Relaxed structures: F-43m InP(110) on Fm-3m LiF(100)

2 cells of InP(110) on 6 of LiF(100), with [001] along [011]; the film is strained by +1.1% and −4.7% in the plane and +2.1% along its normal. The learned potential PET-MAD placed the film on the substrate, for up to three pairs of terminations. DFT then relaxed up to 6 Å on each side of the interface, with the rest of the substrate held and the rest of the film rigid, and the same atoms of each slab alone.

The interface (54 F, 22 In, 54 Li and 22 P atoms), relaxed in r2SCAN+rVV10:
152
Lattice="5.6093 0 0 0 8.4139 0 0 0 53.76" pbc="T T F"
F 1.407 1.402 6.73
F 4.212 1.402 6.73
F 1.407 4.207 6.73
F 4.212 4.207 6.73
F 1.407 7.011 6.73
F 4.212 7.011 6.73
Li 0.002 2.803 6.812
Li 2.806 2.803 6.812
Li 0.002 5.607 6.812
Li 2.806 5.607 6.812
Li 0.002 8.412 6.812
Li 2.806 8.412 6.812
Li 1.407 1.404 8.746
Li 4.211 1.404 8.746
Li 1.407 4.209 8.746
Li 4.211 4.209 8.746
Li 1.407 7.013 8.746
Li 4.211 7.013 8.746
F 0.003 -0.001 8.757
F 2.807 -0.001 8.757
F 0.003 2.804 8.757
F 2.807 2.804 8.757
F 0.003 5.609 8.757
F 2.807 5.609 8.757
Li 0 0 10.746
Li 2.805 0 10.746
F 1.402 1.402 10.746
F 4.207 1.402 10.746
Li 0 2.805 10.746
Li 2.805 2.805 10.746
F 1.402 4.207 10.746
F 4.207 4.207 10.746
Li 0 5.609 10.746
Li 2.805 5.609 10.746
F 1.402 7.012 10.746
F 4.207 7.012 10.746
F 0 0 12.729
F 2.805 0 12.729
Li 1.402 1.402 12.729
Li 4.207 1.402 12.729
F 0 2.805 12.729
F 2.805 2.805 12.729
Li 1.402 4.207 12.729
Li 4.207 4.207 12.729
F 0 5.609 12.729
F 2.805 5.609 12.729
Li 1.402 7.012 12.729
Li 4.207 7.012 12.729
Li 0 0 14.712
Li 2.805 0 14.712
F 1.402 1.402 14.712
F 4.207 1.402 14.712
Li 0 2.805 14.712
Li 2.805 2.805 14.712
F 1.402 4.207 14.712
F 4.207 4.207 14.712
Li 0 5.609 14.712
Li 2.805 5.609 14.712
F 1.402 7.012 14.712
F 4.207 7.012 14.712
F 0 0 16.695
F 2.805 0 16.695
Li 1.402 1.402 16.695
Li 4.207 1.402 16.695
F 0 2.805 16.695
F 2.805 2.805 16.695
Li 1.402 4.207 16.695
Li 4.207 4.207 16.695
F 0 5.609 16.695
F 2.805 5.609 16.695
Li 1.402 7.012 16.695
Li 4.207 7.012 16.695
Li 2.808 0 18.686
Li 5.597 0.001 18.682
F 1.4 1.414 18.685
F 4.204 1.415 18.677
Li 0 2.806 18.68
Li 2.798 2.804 18.68
F 1.403 4.207 18.692
F 4.206 4.207 18.671
Li 0 5.608 18.681
Li 2.798 5.61 18.679
F 1.4 7.001 18.685
F 4.204 7 18.677
F 2.805 0.001 20.64
F 5.589 0.001 20.624
Li 4.204 4.208 20.602
Li 1.393 1.41 20.663
Li 4.2 1.414 20.691
F 2.828 2.827 20.699
F 5.583 2.837 20.7
Li 1.409 4.207 20.729
F 2.829 5.588 20.698
F 5.584 5.579 20.699
Li 1.391 7.004 20.663
Li 4.2 7.001 20.69
Li 2.768 0 22.592
Li 5.604 0.001 22.56
F 1.369 1.379 22.568
F 1.369 7.037 22.565
F 4.203 1.389 22.666
Li 2.746 2.736 22.728
Li 0.027 2.782 22.715
F 1.437 4.209 22.677
Li 0.029 5.633 22.714
Li 2.748 5.679 22.724
F 4.204 7.029 22.664
F 4.292 4.212 23.237
P 2.458 2.087 25.446
P 2.46 6.355 25.445
In 3.744 4.22 25.773
In 3.718 0.015 26.054
In 1.288 2.156 27.697
P 5.436 4.223 27.695
In 1.289 6.289 27.695
P 5.511 0.015 27.798
In 4.057 0.016 29.895
P 2.647 2.126 29.861
In 4.076 4.223 29.862
P 2.647 6.32 29.86
P 5.466 0.017 31.995
In 1.268 2.12 31.995
P 5.466 4.224 31.995
In 1.268 6.327 31.995
In 4.073 0.016 34.12
P 2.661 2.121 34.119
In 4.073 4.223 34.12
P 2.661 6.327 34.119
P 5.466 0.017 36.244
In 1.268 2.12 36.244
P 5.466 4.224 36.244
In 1.268 6.327 36.244
In 4.073 0.016 38.369
P 2.661 2.121 38.368
In 4.073 4.223 38.369
P 2.661 6.327 38.368
P 5.466 0.017 40.493
In 1.268 2.12 40.493
P 5.466 4.224 40.493
In 1.268 6.327 40.493
In 4.053 0.02 42.585
P 2.632 2.123 42.639
In 4.053 4.227 42.585
P 2.632 6.33 42.639
P 5.458 0.02 44.714
P 5.458 4.227 44.714
In 1.262 2.123 44.814
In 1.262 6.33 44.814
In 3.66 0.024 46.459
In 3.66 4.231 46.459
P 2.448 2.126 47.1
P 2.448 6.333 47.1

The strained slab of F-43m InP(110) alone (22 In and 22 P atoms), relaxed in r2SCAN+rVV10:
44
Lattice="5.6093 0 0 0 8.4139 0 0 0 35.84" pbc="T T F"
P 2.422 2.124 7.048
P 2.422 6.331 7.048
In 3.634 0.021 7.699
In 3.634 4.228 7.699
In 1.248 2.123 9.331
In 1.248 6.33 9.331
P 5.436 0.019 9.451
P 5.436 4.226 9.451
P 2.604 2.122 11.519
P 2.605 6.329 11.519
In 4.026 0.019 11.575
In 4.026 4.226 11.575
P 5.441 0.018 13.671
In 1.243 2.12 13.671
P 5.441 4.224 13.671
In 1.243 6.327 13.671
In 4.048 0.017 15.796
P 2.636 2.121 15.796
In 4.048 4.224 15.796
P 2.636 6.328 15.796
P 5.441 0.018 17.92
In 1.243 2.12 17.921
P 5.441 4.224 17.92
In 1.243 6.327 17.921
In 4.048 0.017 20.045
P 2.636 2.121 20.045
In 4.048 4.224 20.045
P 2.636 6.328 20.045
P 5.441 0.018 22.169
In 1.243 2.12 22.17
P 5.441 4.224 22.169
In 1.243 6.327 22.17
In 4.027 0.02 24.261
P 2.607 2.123 24.315
In 4.027 4.227 24.261
P 2.607 6.33 24.315
P 5.433 0.02 26.391
P 5.433 4.227 26.391
In 1.236 2.124 26.491
In 1.236 6.331 26.491
In 3.635 0.025 28.136
In 3.635 4.232 28.136
P 2.423 2.126 28.776
P 2.423 6.333 28.776
